Relaxed point defects in TaNb6Sb (Pm-3)

Each is one defect in a periodic cell, named by the atoms that it adds and removes. Nearby atoms may have rearranged, and its site needn't be the most stable one. Unless it was free, the lattice is the bulk crystal's, which may come from another functional.

One Ta vacancy (Nb48Sb8Ta7), relaxed in PBEsol:
63
Lattice="10.4716 0 0 0 10.4716 0 0 0 10.4716" pbc="T T T"
Nb 2.612 1.273 0.01
Nb 7.859 1.273 0.01
Nb 2.61 3.946 0.008
Nb 7.861 3.946 0.008
Nb 2.642 6.504 0.018
Nb 7.829 6.504 0.018
Nb 2.647 9.191 0.016
Nb 7.824 9.191 0.016
Nb 0 7.844 1.179
Nb 0 2.613 1.29
Nb 5.235 2.611 1.282
Nb 5.235 7.846 1.263
Sb 2.621 2.612 2.622
Sb 7.85 2.612 2.622
Nb 1.273 5.23 2.601
Nb 3.95 5.237 2.619
Nb 6.52 5.237 2.619
Nb 9.198 5.23 2.601
Sb 2.6 7.847 2.62
Sb 7.871 7.847 2.62
Nb 1.272 10.465 2.599
Nb 3.949 10.458 2.62
Nb 6.522 10.458 2.62
Nb 9.199 10.465 2.599
Nb 5.235 7.847 3.944
Nb 0 2.613 3.952
Nb 5.235 2.611 3.953
Nb 0 7.846 3.977
Nb 2.608 1.27 5.236
Nb 7.863 1.27 5.236
Nb 2.608 3.952 5.237
Nb 7.863 3.952 5.237
Ta 5.235 5.228 5.23
Ta 0 5.26 5.232
Nb 2.619 6.513 5.24
Nb 7.852 6.513 5.24
Nb 2.62 9.18 5.241
Nb 7.851 9.18 5.241
Ta 0 10.434 5.228
Ta 5.235 10.464 5.23
Nb 0 2.61 6.505
Nb 5.235 2.609 6.51
Nb 5.235 7.847 6.515
Nb 0 7.85 6.648
Nb 1.284 0.021 7.827
Nb 9.187 0.021 7.827
Nb 1.282 5.198 7.835
Nb 3.962 5.227 7.845
Nb 6.509 5.227 7.845
Nb 9.189 5.198 7.835
Nb 3.961 10.464 7.844
Nb 6.51 10.464 7.844
Sb 2.619 2.61 7.858
Sb 7.852 2.61 7.858
Sb 2.596 7.844 7.884
Sb 7.875 7.844 7.884
Nb 0 2.603 9.215
Nb 5.235 2.611 9.19
Nb 5.235 7.846 9.174
Ta 0 5.282 10.432
Nb 0 10.384 10.419
Ta 5.235 5.224 10.467
Ta 5.235 10.47 10.469

One Nb vacancy (Nb47Sb8Ta8), relaxed in PBEsol:
63
Lattice="10.4716 0 0 0 10.4716 0 0 0 10.4716" pbc="T T T"
Ta 5.238 0 0.031
Nb 7.87 1.273 0
Nb 2.625 3.962 0
Nb 7.85 3.951 0.008
Ta 5.24 5.236 0
Nb 2.625 6.509 0
Nb 7.85 6.521 0.008
Nb 7.87 9.198 0
Ta 0.041 0 0.056
Nb 5.229 2.62 1.285
Nb 10.451 2.642 1.274
Nb 10.451 7.83 1.274
Nb 5.229 7.851 1.285
Nb 3.824 0 2.618
Nb 6.49 0 2.618
Nb 9.289 0 2.618
Sb 2.584 2.596 2.618
Sb 7.85 2.6 2.618
Nb 1.293 5.236 2.618
Nb 3.953 5.236 2.618
Nb 6.524 5.236 2.618
Nb 9.205 5.236 2.618
Sb 2.584 7.875 2.618
Sb 7.85 7.872 2.618
Nb 5.229 2.62 3.951
Nb 10.451 2.642 3.962
Nb 10.451 7.83 3.962
Nb 5.229 7.851 3.951
Ta 0.041 0 5.18
Ta 5.238 0 5.205
Nb 7.87 1.273 5.236
Nb 2.625 3.962 5.236
Nb 7.85 3.951 5.228
Ta 0.002 5.236 5.24
Ta 5.24 5.236 5.236
Nb 2.625 6.509 5.236
Nb 7.85 6.521 5.228
Nb 7.87 9.198 5.236
Nb 2.636 1.283 5.264
Nb 2.636 9.188 5.264
Nb 5.234 2.608 6.513
Nb 10.462 2.61 6.518
Nb 5.234 7.863 6.513
Nb 10.462 7.862 6.518
Nb 1.259 0 7.854
Nb 3.967 0 7.854
Nb 6.517 0 7.854
Nb 9.181 0 7.854
Sb 2.613 2.619 7.854
Sb 7.849 2.621 7.854
Nb 1.28 5.236 7.854
Nb 3.96 5.236 7.854
Nb 6.517 5.236 7.854
Nb 9.189 5.236 7.854
Sb 2.613 7.853 7.854
Sb 7.849 7.85 7.854
Nb 5.234 2.608 9.195
Nb 10.462 2.61 9.19
Nb 5.234 7.863 9.195
Nb 10.462 7.862 9.19
Nb 2.636 1.283 10.443
Nb 2.636 9.188 10.443
Ta 0.002 5.236 10.467

One Sb vacancy (Nb48Sb7Ta8), relaxed in PBEsol:
63
Lattice="10.4716 0 0 0 10.4716 0 0 0 10.4716" pbc="T T T"
Nb 7.864 1.286 0
Nb 7.864 3.95 0
Nb 2.643 6.516 0.01
Nb 7.856 6.515 0.002
Nb 2.643 9.192 0.01
Nb 7.856 9.193 0.002
Nb 2.637 1.304 0.059
Nb 2.637 3.932 0.059
Nb 0.029 2.618 1.308
Nb 0.005 7.854 1.283
Nb 5.25 7.854 1.288
Nb 5.211 2.618 1.416
Nb 1.315 0.02 2.622
Nb 9.212 0.003 2.611
Sb 7.841 2.618 2.649
Nb 1.315 5.216 2.622
Nb 9.212 5.233 2.611
Nb 3.956 5.279 2.596
Nb 6.551 5.262 2.59
Sb 2.615 7.854 2.635
Sb 7.866 7.854 2.623
Nb 3.956 10.429 2.596
Nb 6.551 10.445 2.59
Nb 2.733 2.618 2.713
Nb 0.058 2.618 3.918
Nb 5.251 7.854 3.984
Nb 10.463 7.854 3.962
Ta 5.241 0.071 5.184
Ta 0.001 5.246 5.244
Ta 5.241 5.165 5.184
Nb 7.851 6.515 5.243
Nb 7.851 9.193 5.243
Ta 0.001 10.462 5.244
Nb 2.584 1.29 5.294
Nb 7.902 1.278 5.255
Nb 2.584 3.946 5.294
Nb 7.902 3.958 5.255
Nb 2.633 6.522 5.256
Nb 2.633 9.185 5.256
Nb 5.249 2.618 6.41
Nb 0.016 2.618 6.521
Nb 0.012 7.854 6.525
Nb 5.241 7.854 6.524
Nb 6.52 0.003 7.828
Nb 3.973 5.242 7.837
Nb 6.52 5.233 7.828
Nb 3.973 10.466 7.837
Nb 1.299 0.003 7.866
Nb 9.198 0.004 7.863
Sb 2.654 2.618 7.895
Sb 7.853 2.618 7.851
Nb 1.299 5.233 7.866
Nb 9.198 5.232 7.863
Sb 2.626 7.854 7.869
Sb 7.864 7.854 7.855
Nb 0.012 2.618 9.198
Nb 5.263 2.618 9.206
Nb 0.007 7.854 9.195
Nb 5.251 7.854 9.187
Ta 5.254 0.016 10.457
Ta 0.006 5.241 10.469
Ta 5.254 5.22 10.457
Ta 0.006 10.467 10.469
